Relaxed surfaces of GaAl4S8 (F-43m)

Miller indices refer to the conventional cell with roughly a = 9.8 Å. A slab's termination, or an adsorbate's site, needn't be the most stable one. Unless it was free, the lattice is the bulk crystal's, which may come from another functional.

A (100) slab (12 Al, 3 Ga and 24 S atoms), relaxed in r2SCAN+rVV10:
39
Lattice="6.968 0 0 0 6.968 0 0 0 26.4423" pbc="T T F"
S 1.885 0 6.822
S 5.083 0 6.822
S 2.008 3.484 7.046
S 4.96 3.484 7.046
Al 3.484 1.622 7.436
Al 3.484 5.346 7.436
Ga 0 0 8.178
S 0 1.885 9.534
Al 1.888 3.484 9.457
Al 5.08 3.484 9.457
S 0 5.083 9.534
S 3.484 1.771 9.668
S 3.484 5.197 9.668
S 1.589 3.484 11.908
S 5.379 3.484 11.908
S 1.681 0 12.014
S 5.287 0 12.014
Al 0 1.621 12.073
Al 0 5.347 12.073
Ga 3.484 3.484 13.221
Al 1.621 0 14.37
Al 5.347 0 14.37
S 0 1.681 14.428
S 0 5.287 14.428
S 3.484 1.589 14.534
S 3.484 5.379 14.534
S 1.771 3.484 16.774
S 5.197 3.484 16.774
S 1.885 0 16.908
S 5.083 0 16.908
Al 3.484 1.888 16.985
Al 3.484 5.08 16.985
Ga 0 0 18.264
Al 1.622 3.484 19.006
Al 5.346 3.484 19.006
S 3.484 2.008 19.396
S 3.484 4.96 19.396
S 0 1.885 19.62
S 0 5.083 19.62

A (210) slab (20 Al, 5 Ga and 40 S atoms), relaxed in r2SCAN+rVV10 with the first 27 atoms held:
65
Lattice="9.8542 0 0 -4.9271 11.0173 0 0 0 26.3066" pbc="T T F"
Ga 0 2.203 10.95
S 6.251 6.018 11.377
S 8.53 0.427 11.542
S 3.727 0.593 11.487
Al 6.074 0.664 11.463
S 1.2 6.074 11.543
Al -1.147 6.097 11.614
Al 3.78 2.717 12.489
S 6.127 2.74 12.56
Al 1.147 8.15 12.64
S -1.2 8.221 12.616
S 3.603 8.387 12.561
S 1.324 2.796 12.726
Ga 4.927 6.61 13.153
S 1.324 10.425 13.58
S 3.603 4.834 13.745
S -1.2 5 13.69
Al 1.147 5.071 13.666
S -3.727 10.481 13.746
Al 3.78 10.504 13.818
Al -1.147 7.123 14.692
Al 1.147 1.539 14.844
S 8.654 1.61 14.82
S 3.603 1.776 14.765
S 1.2 7.147 14.764
S 6.251 7.203 14.93
Ga 4.927 0 15.357
S 1.386 8.247 6.882
S 5.776 8.516 7.038
Al 3.498 8.551 7.587
S -1.443 10.581 7.866
S 3.683 10.681 8.326
Al -3.817 10.476 8.421
Ga -0.025 8.782 8.583
S 6.075 1.575 9.14
S 1.363 1.773 9.063
S 4.82 3.335 9.196
S -1.435 7.049 9.204
Al 6.171 7.638 9.216
Al 3.598 1.225 9.369
S 3.862 7.184 9.369
S -1.225 3.976 10.167
Al 3.785 9.384 10.322
S 1.304 9.438 10.482
S -3.731 9.497 10.477
Al 6.475 3.842 10.711
Al -3.379 9.379 15.596
S 6.123 3.724 15.83
S 1.304 3.783 15.824
Al 3.785 3.837 15.985
S -1.225 9.245 16.14
Al 8.525 0.978 16.937
S 3.862 6.037 16.938
Al 6.171 5.583 17.09
S -1.435 6.171 17.103
S 4.82 9.885 17.11
S 6.29 0.43 17.244
S 1.148 0.628 17.166
Ga -0.025 4.438 17.724
Al 6.038 2.745 17.886
S 3.683 2.539 17.98
S 8.411 2.64 18.44
Al 3.498 4.669 18.72
S 5.776 4.705 19.269
S 1.386 4.974 19.425

A (310) slab (28 Al, 7 Ga and 56 S atoms), relaxed in r2SCAN+rVV10 with the first 37 atoms held:
91
Lattice="9.8542 0 0 0 15.5808 0 0 0 26.6381" pbc="T T F"
Al 6.074 4.567 11.035
S 3.603 12.348 11.04
S 6.251 6.953 11.644
Al 8.707 14.748 11.654
S 1.2 14.782 11.721
Ga 0 3.116 11.761
S 1.2 7.031 11.801
Al 8.707 7.065 11.868
S 6.251 14.86 11.878
S 3.727 1.598 12.52
Al 6.074 1.665 12.487
S 3.603 9.465 12.482
S 8.53 1.441 12.598
Al 1.147 9.242 12.593
S 8.654 9.309 12.56
Al 3.78 3.842 13.212
S 1.324 11.627 13.202
S 6.127 3.875 13.279
Ga 4.927 7.79 13.319
S 1.324 3.954 13.436
Al 3.78 11.739 13.426
S 6.127 11.705 13.359
Al 1.147 6.339 14.045
S 8.53 14.139 14.04
S 8.654 6.272 14.078
S 3.727 13.983 14.118
S 3.603 6.116 14.156
Al 6.074 13.916 14.152
S 6.251 0.721 14.76
S 1.2 8.55 14.837
Al 8.707 8.516 14.77
S 1.2 0.799 14.917
Ga 0 12.465 14.877
Al 8.707 0.833 14.984
S 6.251 8.628 14.994
S 3.603 3.233 15.598
Al 6.074 11.014 15.603
S 1.39 8.526 6.893
S 5.8 8.773 7.076
Al 3.502 8.952 7.549
S 8.464 11.012 7.556
S 3.688 11.16 7.95
Al 6.023 10.913 8.086
S 9.798 14.631 8.189
S 6.233 13.34 8.338
Ga 9.843 9.313 8.499
Al 8.396 12.864 8.816
S 3.558 0.153 9.171
S 8.443 7.695 9.39
Al 6.163 8.239 9.426
S 8.599 0.245 9.477
S 3.827 7.867 9.512
Al 1.308 0.208 9.761
S 1.358 2.459 9.942
S 6.049 2.412 10.125
Al 3.789 10.151 10.144
Ga 4.908 14.094 10.12
S 1.312 10.258 10.255
S 6.135 10.316 10.278
Al 3.727 2.292 10.403
S 3.768 4.616 10.875
S 8.502 4.787 10.884
S 8.727 12.519 10.974
Al 1.181 12.524 11.126
Al 1.181 3.057 15.512
S 8.727 3.061 15.665
S 8.502 10.794 15.754
S 3.768 10.965 15.763
Al 3.727 13.289 16.235
S 1.312 5.323 16.383
S 6.135 5.265 16.36
Ga 4.908 1.487 16.518
Al 3.789 5.43 16.494
S 6.049 13.169 16.513
S 1.358 13.122 16.696
Al 1.308 15.373 16.877
S 3.827 7.714 17.126
Al 6.163 7.341 17.212
S 8.443 7.886 17.248
S 8.599 15.335 17.161
S 3.558 15.428 17.467
Al 8.396 2.716 17.822
Ga 9.843 6.268 18.139
S 6.233 2.241 18.3
S 9.798 0.949 18.449
Al 6.023 4.668 18.552
S 3.688 4.42 18.688
S 8.464 4.568 19.082
Al 3.502 6.629 19.089
S 5.8 6.808 19.562
S 1.39 7.055 19.746

A (531) slab (28 Al, 7 Ga and 56 S atoms), relaxed in r2SCAN+rVV10 with the first 41 atoms held:
91
Lattice="12.0689 0 0 -2.0115 11.9001 0 0 0 27.5053" pbc="T T F"
Ga 0 0 11.214
S 4.953 1.781 11.313
S 10.988 2.01 11.438
S 10.006 7.811 11.438
S 4.023 7.744 11.562
Al 2.948 5.528 11.738
Al 8.983 5.738 11.853
Al 2.011 11.49 11.967
S 2.011 3.426 12.207
S 8.197 3.425 12.208
S 7.066 9.302 12.249
S 1.031 9.38 12.292
Al 6.172 7.163 12.628
Ga 6.034 3.06 12.879
S 10.988 4.841 12.978
S 4.953 5.07 13.103
S 3.972 10.871 13.104
S 10.057 10.804 13.228
Al 8.983 8.588 13.404
Al 2.948 8.798 13.518
Al 10.057 2.65 13.633
S 3.043 0.462 13.915
S 2.162 6.486 13.874
S 8.046 6.486 13.873
S 9.077 0.54 13.958
Al 0.138 10.223 14.294
Ga 0 6.12 14.545
S 4.953 7.901 14.644
S -0.051 2.031 14.769
S -1.081 8.13 14.769
S 6.034 1.964 14.894
Al 2.948 11.648 15.07
Al 8.983 11.858 15.184
Al 4.023 5.71 15.298
S 2.011 9.546 15.538
S 8.197 9.546 15.539
S 9.077 3.522 15.581
S 3.043 3.6 15.623
Al 8.184 1.383 15.96
Ga 6.034 9.18 16.211
S -1.081 10.961 16.31
S 9.54 0.295 6.74
S 6.053 1.939 7.682
Al 8.192 1.599 7.767
S 3.061 7.397 7.814
Al 7.353 10.939 8.546
S 6.356 8.943 8.666
S 1.163 3.525 8.765
S 8.636 3.738 8.777
Al 2.307 5.593 8.914
Ga 4.065 8.657 9.4
Al 5.93 0.693 9.509
S 9.257 10.439 9.573
S 2.873 10.658 9.623
S 10.165 4.944 9.737
S 4.107 4.601 9.829
S 8.133 0.34 10.075
Al 2.769 2.703 10.257
S 2.157 0.425 10.432
Al 7.998 8.478 10.406
Al 9.012 2.35 10.478
S 1.022 6.341 10.624
S 7.118 6.317 10.597
Al 0.215 4.182 10.887
S 4.962 11.201 16.388
S 5.913 5.025 16.457
S -0.041 5.066 16.631
Al 5.015 2.86 16.737
Al 10.998 2.815 16.825
Al 10.028 8.806 16.89
S 10.035 0.748 17.225
S 8.92 6.716 17.165
S 3.085 6.865 17.242
S 4.131 0.732 17.279
Al 1.848 4.009 17.402
Ga 2.002 0.254 18.023
S 6.896 2.238 18.089
S -0.09 8.04 18.069
Al 5.222 6.212 18.209
S 0.849 2.274 18.35
S 5.923 8.361 18.369
Al 10.645 6.216 18.53
Ga 7.959 4.082 18.679
S 3.004 5.429 18.817
S 8.899 9.807 18.766
S 10.166 3.968 19.004
Al 8.061 7.634 19.065
Al -1.188 9.221 19.649
S 6.806 5.648 19.839
S -0.005 11.078 20.021
S 9.898 7.277 20.553

A (310) slab (28 Al, 7 Ga and 56 S atoms), relaxed in r2SCAN+rVV10:
91
Lattice="9.8542 0 0 0 15.5808 0 0 0 24.9633" pbc="T T F"
S 0.261 11.161 6.596
S 8.491 1.965 6.91
S 9.466 9.347 7.242
S 5.927 4.016 7.54
S 1.487 3.969 7.81
S 6.244 11.763 7.825
Al 9.151 3.991 7.962
Al 8.473 11.655 7.982
S 8.335 14.083 7.976
S 3.93 14.558 7.997
Ga 9.462 0.388 8.219
S 8.806 6.168 8.336
S 3.497 6.566 8.36
Al 6.934 2.389 8.571
Al 6.008 14.035 8.611
Al 1.26 6.139 8.845
S 1.2 8.575 9.129
Ga 4.814 4.883 9.272
S 6.109 8.558 9.279
S 1.363 0.884 9.446
Al 3.939 0.648 9.454
S 6.214 0.654 9.64
Al 3.825 8.526 9.609
Al 5.973 10.748 10.044
S 3.643 10.796 9.992
Al 1.327 3.231 10.085
S 8.581 3.198 10.053
S 3.675 2.984 10.177
S 8.557 11.065 10.171
Al 8.613 5.519 10.702
S 6.244 13.154 10.795
Ga 0.031 9.305 10.94
S 1.141 13.28 10.903
S 1.092 5.368 10.954
S 6.211 5.547 11
Al 8.698 13.224 11.221
Al 6.035 7.928 11.561
S 8.643 15.521 11.583
S 3.563 0.098 11.713
S 8.481 7.685 11.746
S 3.674 7.799 11.738
Al 1.116 15.426 11.809
Al 3.777 10.063 12.242
S 1.309 2.256 12.344
S 6.087 10.115 12.315
Ga 4.961 14.023 12.482
S 6.087 2.35 12.649
S 1.309 10.209 12.619
Al 3.777 2.402 12.722
S 3.674 4.666 13.226
S 8.481 4.78 13.217
Al 1.116 12.62 13.155
S 3.563 12.367 13.25
Al 6.035 4.537 13.402
S 8.643 12.525 13.38
Al 8.698 14.821 13.742
Ga 0.031 3.159 14.023
S 6.211 6.917 13.963
S 1.092 7.096 14.01
S 1.141 14.765 14.06
S 6.244 14.891 14.169
Al 8.613 6.946 14.261
S 8.557 1.4 14.792
S 3.675 9.481 14.786
Al 5.973 1.717 14.92
Al 1.327 9.234 14.878
S 8.581 9.267 14.91
S 3.643 1.668 14.971
S 6.214 11.811 15.323
Al 3.825 3.939 15.355
S 1.363 11.581 15.518
Al 3.939 11.816 15.509
S 6.109 3.907 15.684
Ga 4.814 7.582 15.691
S 1.2 3.889 15.834
Al 1.26 6.326 16.119
Al 6.934 10.076 16.392
Al 6.008 14.01 16.352
S 3.497 5.899 16.603
S 8.806 6.296 16.627
Ga 9.462 12.077 16.744
Al 8.473 0.809 16.981
Al 9.151 8.474 17.002
S 3.93 13.488 16.967
S 8.335 13.963 16.987
S 6.244 0.702 17.138
S 1.487 8.496 17.154
S 5.927 8.448 17.423
S 9.466 3.118 17.721
S 8.491 10.499 18.053
S 0.261 1.304 18.368

A (311) slab (32 Al, 8 Ga and 64 S atoms), relaxed in r2SCAN+rVV10 with the first 38 atoms held:
104
Lattice="12.0689 0 0 4.023 13.3426 0 0 0 25.8246" pbc="T T F"
S 1.081 1.63 11.315
S 2.011 4.716 11.315
S 3.093 8.301 11.315
S 4.023 11.387 11.315
S 8.097 4.836 11.389
S 10.109 11.508 11.389
S 7.116 1.493 11.537
S 9.127 8.165 11.537
Al 9.121 2.833 12.065
Al 10.057 5.94 12.065
Al 11.132 9.505 12.065
Al 12.069 12.611 12.065
Al 3.086 2.708 12.269
Al 5.098 9.38 12.269
Ga 0 0 12.512
Ga 2.011 6.671 12.512
S 11.037 3.95 12.837
S 13.049 10.621 12.837
S 4.023 0.653 12.912
S 9.907 0.652 12.912
S 5.003 3.903 12.912
S 6.034 7.324 12.912
S 11.918 7.323 12.912
S 7.015 10.575 12.912
Al 5.896 1.861 13.652
Al 7.908 8.532 13.652
S 8.046 2.896 14.286
S 9.127 6.482 14.286
S 10.057 9.567 14.286
S 11.138 13.153 14.286
S 2.063 3.017 14.36
S 4.074 9.688 14.36
S 3.093 6.345 14.509
S 5.104 13.017 14.509
Al 3.086 1.014 15.036
Al 4.023 4.121 15.036
Al 5.098 7.685 15.036
Al 6.034 10.792 15.036
S 6.884 12.063 6.319
S 1.836 0.432 6.826
S 4.25 5.065 6.991
S 2.86 6.523 7.694
S 4.185 13.28 8.047
S 8.068 6.459 8.148
Al 8.233 11.971 8.14
S 7.211 3.324 8.192
S 9.294 9.976 8.173
S 10.178 13.143 8.157
Al 6.123 5.281 8.367
S 1.217 3.341 8.528
S 3.206 9.928 8.52
Al 1.966 1.211 9.171
Al 3.124 4.566 9.159
Al 4.959 11.293 9.198
Al 4.064 7.854 9.255
Al 9.033 4.54 9.387
Ga 8.18 8.393 9.443
Al 11.064 11.201 9.398
Ga 6.146 1.712 9.465
S 6.009 9.125 9.733
S 3.981 2.411 9.832
S 6.884 12.461 9.829
S 10.071 2.51 9.865
S 11.002 5.717 9.859
S 12.089 9.153 9.878
S 13.043 12.372 9.864
S 4.937 5.83 10.124
Al 11.947 3.702 10.595
Al 13.94 10.355 10.609
Al 8.967 0.926 15.169
Al 11.022 7.603 15.16
Ga 8.316 4.772 15.579
Ga 10.169 11.489 15.602
S 11.073 2.008 15.756
S 4.992 2.149 15.817
S 6.049 5.455 15.786
S 12.197 5.508 15.793
S 13.156 8.682 15.794
S 6.997 8.793 15.817
S 7.963 12.153 15.839
S 14.155 12.22 15.756
Ga 12.841 3.311 16.486
Ga 14.897 10.159 16.503
Al 12.052 0.002 16.696
Al 14.03 6.69 16.761
S 1.998 1.168 17.229
S 5.039 11.258 17.227
S 8.174 1.181 17.348
S 10.212 7.832 17.327
S 3.051 4.551 17.362
S 4.052 7.87 17.362
Al 4.755 5.847 17.475
S 9.137 4.523 17.642
S 11.144 11.195 17.617
Al 13.202 12.453 17.848
Al 10.172 2.32 17.854
Al 11.223 5.767 17.858
Al 12.179 9.023 17.852
Al 6.939 12.46 17.882
S 12.006 3.65 18.646
S 14.005 10.341 18.653
S 10.958 0.327 18.798
S 12.962 7.016 18.841
S 8.02 12.131 19.674
